Relaxed structures from a DFT study of Be on Ga's site at the Ga core of the 90° Shockley partial in GaAs (F-43m)

They can include metastable forms and reference structures, such as a clean host or a free molecule. Learned potentials proposed many of the starting structures, and made any amorphous part.

The defect in the dipole's cell (As288BeGa287, net moment 1 μB), relaxed in r2SCAN:
576
Lattice="19.6274 -19.6999 0.0151 21.968 19.6999 -0.0305 0 0 16.0337" pbc="T T T"
As 20.439 -16.825 0.012
Ga 22.732 -15.996 0.013
As 15.681 -13.532 0.01
As 22.627 -13.539 0.008
Ga 18.004 -12.71 0.012
As 10.98 -10.253 0.021
As 17.97 -10.249 0.007
Ga 20.292 -9.435 0.005
As 20.325 -6.976 0.004
As 27.202 -6.991 -0.002
Ga 22.643 -6.153 0.001
Ga 29.507 -6.205 0.017
Ga 8.605 -6.11 0.016
Ga 15.704 -6.142 0
As 22.763 -3.693 -0.001
As 29.562 -3.746 0.011
As 8.524 -3.647 0.016
Ga 3.817 -2.865 0.015
Ga 18.189 -2.869 -0.002
As 18.519 -0.424 -0.006
Ga 1.116 0.416 0.022
As 35.446 2.826 0.003
As 21.129 2.871 -0.009
Ga 23.462 3.708 -0.008
Ga 37.759 3.71 -0.012
As 30.599 6.105 0.03
As 16.683 6.164 -0.008
As 23.576 6.163 -0.004
Ga 18.978 6.975 -0.008
Ga 25.907 6.977 0.001
Ga 32.937 6.958 -0.001
As 19.013 9.425 0
As 25.947 9.439 -0.002
Ga 14.427 10.198 0.018
Ga 21.31 10.257 -0.008
Ga 28.273 10.265 0.01
As 21.279 12.715 -0.011
As 28.253 12.732 -0.006
Ga 16.686 13.459 -0.011
Ga 23.582 13.541 -0.013
As 23.478 15.998 -0.022
Ga 18.85 16.797 -0.021
As 3.463 -0.415 0.081
Ga 7.973 0.436 0.073
Ga 30.583 3.619 0.084
As 14.404 12.639 0.066
Ga 31.872 -3.018 0.214
Ga 13.98 0.696 0.182
As 32.43 -0.628 0.724
Ga 11.543 0.653 1.456
As 34.724 -0.618 1.741
Ga 12.177 -6.066 1.946
As 12.236 -3.583 1.862
As 28.789 -0.476 1.947
Ga 24.321 0.427 1.93
As 10.958 2.985 1.899
Ga 13.231 3.819 1.938
Ga 8.711 7.007 1.935
As 16.986 -16.816 2.012
Ga 19.292 -15.985 2.016
As 19.173 -13.533 2.013
As 26.051 -13.503 1.988
Ga 14.473 -12.745 2.016
Ga 21.48 -12.715 2.01
As 14.467 -10.263 2.01
As 21.442 -10.26 2.007
As 28.309 -10.261 1.986
Ga 30.622 -9.522 1.991
Ga 9.815 -9.393 2.03
Ga 16.803 -9.434 2.014
Ga 23.744 -9.434 2.006
As 30.608 -7.091 2.004
As 16.841 -6.965 2.017
As 23.77 -6.982 2.004
As 9.827 -6.901 2.018
Ga 19.179 -6.154 2.01
Ga 26.075 -6.176 1.999
As 5.035 -3.666 2.027
As 19.305 -3.693 2.013
As 26.166 -3.718 1.996
Ga 35.106 -3.038 2.007
Ga 21.642 -2.859 1.999
Ga 28.47 -2.935 2.012
Ga 14.665 -2.824 1.97
As 15.137 -0.393 2.047
As 21.965 -0.41 1.98
Ga 17.462 0.429 2.004
Ga 39.277 0.431 1.971
As 4.254 2.873 1.998
As 17.678 2.877 1.985
As 24.628 2.873 1.984
Ga 34.155 3.574 2.008
Ga 19.993 3.698 1.99
Ga 27.003 3.67 1.996
Ga 6.509 3.759 1.959
As 27.084 6.139 1.999
As 34.101 6.074 1.995
As 13.261 6.239 1.99
As 20.115 6.152 1.997
Ga 29.432 6.943 2.04
Ga 15.567 6.976 2
Ga 22.424 6.985 1.999
As 15.578 9.414 2.021
As 22.467 9.443 1.999
As 29.46 9.431 2.014
Ga 17.865 10.235 2.005
Ga 24.783 10.271 2
As 17.831 12.684 2.005
As 24.763 12.733 1.995
Ga 20.115 13.521 1.995
Ga 27.082 13.572 2.001
As 20.007 15.976 1.983
Ga 22.287 16.815 1.98
As 21.965 19.273 1.985
Ga 32.891 -6.308 2.112
Ga 7.357 -2.787 2.059
Ga 4.668 0.426 2.064
As 31.706 2.772 2.137
As 32.855 -3.875 2.238
As 7.064 -0.331 2.2
Ga 31.033 0.396 2.452
As 11.778 -0.382 3.703
Ga 11.18 -2.778 3.922
As 38.08 -0.43 3.914
Ga 27.643 0.404 3.901
Ga 35.695 0.414 3.879
Ga 9.851 3.82 3.949
As 9.845 6.245 3.944
As 20.447 -16.824 4.017
Ga 22.741 -15.995 4.02
As 15.678 -13.543 4.015
As 22.623 -13.545 4.014
Ga 18.002 -12.718 4.015
Ga 24.914 -12.722 4.007
As 10.981 -10.263 4.027
As 17.972 -10.259 4.013
As 24.868 -10.276 4.007
Ga 27.164 -9.481 3.995
Ga 13.305 -9.391 4.007
Ga 20.293 -9.442 4.011
As 20.328 -6.984 4.009
As 27.16 -7.046 4.003
As 13.324 -6.902 3.986
Ga 29.471 -6.341 4.007
Ga 22.642 -6.155 4.006
Ga 15.68 -6.107 4.016
Ga 8.672 -6.007 4.029
As 29.461 -3.923 3.999
As 36.238 -3.769 4.03
As 22.759 -3.699 4.001
As 15.772 -3.636 4.023
As 8.695 -3.497 4.034
Ga 3.79 -2.876 4.019
Ga 25.074 -2.876 3.996
Ga 18.156 -2.849 4.011
As 3.457 -0.42 4.016
As 25.343 -0.422 3.97
Ga 1.136 0.421 3.994
Ga 20.848 0.424 4.007
As 28.143 2.828 4.024
As 14.277 2.889 3.954
As 21.133 2.873 3.993
As 35.417 2.857 3.996
As 7.574 3.001 3.996
Ga 16.577 3.688 4.003
Ga 23.47 3.702 3.989
Ga 37.757 3.699 3.978
As 16.675 6.141 4.009
As 23.587 6.163 3.997
Ga 32.939 6.944 4.009
Ga 12.141 7.015 3.998
Ga 18.974 6.96 4.004
Ga 25.918 6.986 4
As 12.129 9.442 4.007
As 19.008 9.413 4.005
As 25.966 9.457 4
Ga 14.439 10.189 4.034
Ga 21.305 10.249 4.004
Ga 28.297 10.299 4.01
As 21.272 12.706 3.999
As 28.305 12.784 4
Ga 16.688 13.479 4.017
Ga 23.573 13.532 3.996
As 23.461 15.987 3.986
Ga 18.853 16.817 3.98
As 18.487 -0.404 4.053
Ga 14.064 0.43 4.073
Ga 30.566 3.611 4.132
As 30.593 6.097 4.072
As 14.423 12.62 4.077
Ga 31.67 -3.046 4.241
Ga 8.075 0.615 4.298
As 31.153 -0.641 4.77
Ga 10.303 0.611 5.356
As 28.849 -0.625 5.76
As 34.779 -0.481 5.928
Ga 39.256 0.419 5.929
As 10.942 2.931 5.915
As 16.964 -16.825 6.016
Ga 19.279 -15.997 6.021
As 19.164 -13.542 6.022
As 26.046 -13.502 6.027
Ga 14.51 -12.703 6.02
Ga 21.473 -12.725 6.021
As 21.434 -10.269 6.017
As 28.309 -10.257 6.003
As 14.486 -10.235 6.007
Ga 30.613 -9.487 6.03
Ga 9.815 -9.395 6.031
Ga 16.817 -9.42 6.014
Ga 23.736 -9.445 6.01
As 30.605 -7.056 6.038
As 16.852 -6.958 6.008
As 23.757 -6.995 6.011
As 9.827 -6.903 6.031
Ga 26.062 -6.205 6.009
Ga 12.175 -6.057 6.011
Ga 19.188 -6.15 6.01
As 26.127 -3.758 6.009
As 5.001 -3.7 6.016
As 19.312 -3.694 6.004
As 12.229 -3.569 6.013
Ga 28.427 -3.031 5.985
Ga 21.648 -2.862 6.005
Ga 35.08 -2.946 6.018
Ga 7.306 -2.81 6.021
As 21.969 -0.414 6.005
Ga 24.292 0.439 5.99
As 4.236 2.877 6.016
As 17.688 2.867 6.011
As 24.606 2.884 6.004
Ga 13.232 3.724 5.984
Ga 20.005 3.688 6.003
Ga 26.966 3.698 5.999
Ga 34.235 3.69 6.038
Ga 6.499 3.758 6.026
As 20.117 6.147 6.008
As 13.255 6.169 5.992
As 27.071 6.159 6.012
As 34.154 6.153 6.011
Ga 8.71 7.006 5.969
Ga 15.554 6.958 6.019
Ga 22.428 6.975 6.003
Ga 29.416 6.972 6.048
As 15.573 9.4 6.038
As 22.466 9.434 6.005
As 29.454 9.449 6.022
Ga 17.867 10.219 6.011
Ga 24.78 10.256 6.004
As 17.84 12.666 6.009
As 24.751 12.715 5.999
Ga 20.117 13.528 6.001
Ga 27.066 13.546 5.998
As 20.009 15.987 5.989
Ga 22.291 16.826 5.99
As 21.984 19.286 5.966
Ga 32.9 -6.294 6.091
Ga 14.64 -2.779 6.055
As 6.754 -0.4 6.1
Ga 4.474 0.415 6.059
Ga 17.325 0.424 6.071
As 32.868 -3.859 6.171
As 14.936 -0.33 6.206
As 31.907 2.823 6.151
Ga 32.551 0.441 6.459
As 10.197 -0.388 7.649
Ga 10.814 -2.774 7.919
As 25.497 -0.42 7.932
Ga 27.892 0.417 7.894
Ga 35.934 0.39 7.884
Ga 9.877 3.775 7.939
As 20.436 -16.826 8.029
Ga 22.728 -15.996 8.032
As 15.682 -13.532 8.028
As 22.626 -13.539 8.026
Ga 18.004 -12.71 8.028
Ga 24.909 -12.679 8.02
As 10.98 -10.252 8.039
As 17.971 -10.249 8.023
As 24.88 -10.235 8.017
Ga 13.314 -9.415 8.016
Ga 20.292 -9.434 8.021
Ga 27.185 -9.437 8.008
As 20.325 -6.975 8.02
As 27.202 -6.989 8.016
As 13.356 -6.942 7.993
Ga 22.642 -6.152 8.017
Ga 29.508 -6.207 8.037
Ga 8.594 -6.116 8.036
Ga 15.703 -6.133 8.018
As 36.23 -3.795 8.004
As 8.504 -3.659 8.037
As 15.828 -3.675 8.015
As 22.761 -3.691 8.013
As 29.563 -3.747 8.029
Ga 3.812 -2.865 8.034
Ga 18.189 -2.865 8.015
Ga 25.081 -2.863 8.007
As 18.532 -0.423 8.013
As 38.232 -0.436 7.968
Ga 1.113 0.416 8.042
Ga 20.85 0.425 7.997
As 35.447 2.826 8.02
As 7.633 2.881 8.003
As 21.128 2.873 8.015
As 28.178 2.857 7.98
As 14.352 3.01 8.025
Ga 23.46 3.708 8.01
Ga 37.761 3.71 8.005
Ga 16.634 3.75 8.02
As 30.599 6.105 8.046
As 9.842 6.208 7.964
As 16.706 6.186 8.024
As 23.576 6.162 8.014
Ga 12.142 6.976 8.002
Ga 18.998 6.989 8.015
Ga 25.906 6.975 8.018
Ga 32.937 6.958 8.016
As 12.134 9.408 8.005
As 19.021 9.437 8.019
As 25.944 9.437 8.015
Ga 14.429 10.201 8.044
Ga 21.317 10.263 8.01
Ga 28.27 10.26 8.027
As 21.281 12.719 8.007
As 28.246 12.725 8.012
Ga 16.688 13.462 8.007
Ga 23.583 13.543 8.005
As 23.476 15.999 7.996
Ga 18.852 16.798 7.997
As 3.456 -0.414 8.102
Ga 7.909 0.402 8.084
Ga 30.582 3.62 8.1
As 14.404 12.642 8.084
Ga 31.873 -3.019 8.232
Ga 13.884 0.63 8.288
As 32.43 -0.628 8.741
Ga 11.642 0.623 9.325
As 34.724 -0.618 9.759
As 12.243 -3.561 9.873
Ga 24.323 0.427 9.946
As 10.973 2.94 9.92
As 16.986 -16.817 10.03
Ga 19.292 -15.985 10.035
As 19.173 -13.533 10.03
As 26.05 -13.504 10.007
Ga 14.473 -12.745 10.033
Ga 21.48 -12.715 10.028
As 14.467 -10.262 10.026
As 21.441 -10.26 10.024
As 28.308 -10.258 10.006
Ga 30.621 -9.521 10.026
Ga 9.816 -9.388 10.046
Ga 16.803 -9.433 10.03
Ga 23.743 -9.433 10.024
As 30.608 -7.089 10.026
As 16.842 -6.964 10.033
As 23.769 -6.98 10.02
As 9.83 -6.896 10.033
Ga 19.179 -6.152 10.026
Ga 26.074 -6.174 10.017
Ga 12.179 -6.045 9.961
As 5.029 -3.668 10.045
As 19.306 -3.692 10.029
As 26.164 -3.716 10.013
Ga 35.106 -3.038 10.025
Ga 21.643 -2.857 10.015
Ga 28.469 -2.934 10.028
Ga 14.682 -2.787 9.998
As 28.786 -0.475 9.963
As 21.97 -0.409 9.996
Ga 17.494 0.421 10.039
Ga 39.281 0.431 9.992
As 4.248 2.872 10.02
As 17.693 2.874 10.033
As 24.629 2.874 10.003
Ga 34.155 3.574 10.025
Ga 19.998 3.699 10.024
Ga 27.002 3.67 10.013
Ga 6.503 3.756 9.985
Ga 13.228 3.808 10.038
As 27.084 6.14 10.016
As 34.101 6.074 10.011
As 13.265 6.232 10.025
As 20.12 6.153 10.02
Ga 8.709 7.01 9.969
Ga 15.566 6.977 10.032
Ga 22.427 6.986 10.019
As 15.579 9.416 10.043
As 22.469 9.444 10.017
As 29.462 9.432 10.031
Ga 17.866 10.237 10.025
Ga 24.783 10.271 10.018
As 17.832 12.686 10.023
As 24.761 12.732 10.012
Ga 20.116 13.522 10.013
Ga 27.079 13.57 10.019
As 20.008 15.977 10.001
Ga 22.288 16.816 9.999
As 21.97 19.274 10.01
Ga 32.891 -6.307 10.132
Ga 7.348 -2.788 10.084
As 15.204 -0.377 10.082
Ga 4.661 0.426 10.09
Ga 29.432 6.944 10.057
As 7.046 -0.334 10.235
As 31.705 2.772 10.153
As 32.855 -3.874 10.256
Ga 31.031 0.397 10.468
As 11.769 -0.35 11.65
Ga 11.194 -2.733 11.93
As 38.079 -0.431 11.932
Ga 27.642 0.405 11.919
Ga 35.695 0.414 11.897
As 20.447 -16.824 12.038
Ga 22.74 -15.996 12.04
As 15.678 -13.543 12.032
As 22.623 -13.545 12.033
Ga 18.002 -12.718 12.032
Ga 24.915 -12.722 12.026
As 10.981 -10.262 12.043
As 17.972 -10.259 12.029
As 24.867 -10.275 12.024
Ga 27.164 -9.48 12.016
Ga 13.305 -9.388 12.021
Ga 20.292 -9.441 12.028
As 20.328 -6.983 12.026
As 27.159 -7.045 12.021
As 13.326 -6.899 11.998
Ga 29.469 -6.338 12.028
Ga 22.641 -6.154 12.023
Ga 15.683 -6.108 12.033
Ga 8.675 -6.001 12.043
As 29.46 -3.921 12.016
As 36.238 -3.771 12.048
As 22.758 -3.698 12.018
As 15.78 -3.642 12.039
As 8.707 -3.493 12.047
Ga 3.792 -2.876 12.039
Ga 25.073 -2.875 12.014
Ga 18.162 -2.848 12.03
As 25.342 -0.421 11.989
Ga 1.144 0.421 12.022
Ga 20.87 0.423 12.034
Ga 14.052 0.482 12.05
As 28.144 2.829 12.04
As 21.142 2.873 12.02
As 35.417 2.857 12.013
As 7.593 3.007 12.012
Ga 16.512 3.674 12.021
Ga 23.475 3.703 12.011
Ga 37.757 3.699 11.996
Ga 9.886 3.803 11.973
As 16.67 6.132 12.033
As 9.856 6.236 11.958
As 23.589 6.165 12.017
Ga 32.939 6.945 12.025
Ga 18.963 6.956 12.021
Ga 25.92 6.988 12.018
As 12.133 9.423 12.031
As 19.007 9.41 12.023
As 25.967 9.458 12.017
Ga 21.302 10.249 12.021
Ga 28.299 10.302 12.026
As 21.272 12.705 12.017
As 28.308 12.786 12.016
Ga 16.687 13.477 12.036
Ga 23.573 13.533 12.014
As 23.462 15.988 12.005
Ga 18.852 16.816 11.998
As 3.47 -0.419 12.052
As 18.524 -0.407 12.078
As 14.2 2.942 12.103
Ga 30.566 3.611 12.148
As 30.594 6.098 12.089
Ga 12.162 6.988 12.059
Ga 14.435 10.187 12.057
As 14.422 12.618 12.095
Ga 31.669 -3.045 12.258
Ga 8.102 0.624 12.317
As 31.152 -0.64 12.786
Ga 10.362 0.702 13.323
As 28.848 -0.623 13.778
As 34.777 -0.481 13.944
Ga 39.255 0.419 13.946
As 11.089 2.98 13.904
As 16.964 -16.825 14.034
Ga 19.278 -15.997 14.039
As 19.163 -13.541 14.039
As 26.051 -13.501 14.043
Ga 14.509 -12.702 14.036
Ga 21.473 -12.725 14.038
As 21.433 -10.268 14.035
As 28.312 -10.261 14.018
As 14.485 -10.234 14.023
Ga 30.617 -9.49 14.045
Ga 9.817 -9.394 14.047
Ga 16.817 -9.423 14.032
Ga 23.735 -9.445 14.026
As 16.854 -6.963 14.025
As 23.756 -6.995 14.029
As 9.83 -6.902 14.044
Ga 19.189 -6.152 14.029
Ga 26.061 -6.205 14.027
Ga 12.177 -6.056 14.022
As 26.126 -3.757 14.026
As 5.01 -3.695 14.034
As 19.315 -3.697 14.023
As 12.234 -3.57 14.016
Ga 28.426 -3.029 14.002
Ga 21.651 -2.863 14.025
Ga 35.079 -2.946 14.034
Ga 7.321 -2.814 14.031
As 21.979 -0.416 14.033
Ga 24.299 0.439 14.014
As 4.246 2.878 14.035
As 17.671 2.872 14.022
As 24.612 2.884 14.024
Be 13.206 3.739 13.957
Ga 19.991 3.687 14.02
Ga 26.97 3.699 14.017
Ga 6.509 3.76 14.033
As 13.249 6.012 13.999
As 20.113 6.145 14.023
As 27.073 6.16 14.03
As 34.154 6.153 14.028
Ga 15.495 6.926 14.027
Ga 8.72 6.999 13.978
Ga 22.424 6.974 14.02
As 22.466 9.433 14.022
As 29.455 9.45 14.039
Ga 17.854 10.206 14.026
Ga 24.781 10.257 14.021
As 17.836 12.656 14.026
As 24.754 12.717 14.016
Ga 20.112 13.523 14.018
Ga 27.071 13.549 14.014
As 20.007 15.983 14.006
Ga 22.29 16.823 14.008
As 21.981 19.284 13.985
As 30.605 -7.058 14.054
Ga 32.899 -6.294 14.108
Ga 14.642 -2.79 14.065
As 6.808 -0.398 14.134
Ga 4.51 0.42 14.089
Ga 17.337 0.431 14.071
Ga 34.234 3.69 14.055
Ga 29.417 6.973 14.065
As 15.564 9.377 14.053
As 32.867 -3.859 14.188
As 14.94 -0.341 14.17
As 31.907 2.824 14.168
Ga 32.55 0.441 14.475
As 10.321 -0.363 15.651
Ga 10.847 -2.779 15.936
Ga 27.895 0.417 15.913
Ga 35.931 0.39 15.899
As 14.224 3.08 15.883
Ga 9.914 3.77 15.875
Ga 24.91 -12.68 16.032
As 24.881 -10.236 16.033
Ga 13.314 -9.418 16.032
Ga 27.187 -9.44 16.02
As 13.355 -6.945 16.007
As 36.229 -3.797 16.021
As 15.829 -3.684 16.026
Ga 25.083 -2.864 16.025
As 25.502 -0.421 15.954
As 38.228 -0.438 15.983
Ga 20.845 0.424 16.017
As 7.659 2.898 16.012
As 28.181 2.857 15.999
Ga 16.558 3.719 16.015
As 9.854 6.204 15.975
Ga 12.166 6.951 15.957
As 12.138 9.389 16.012
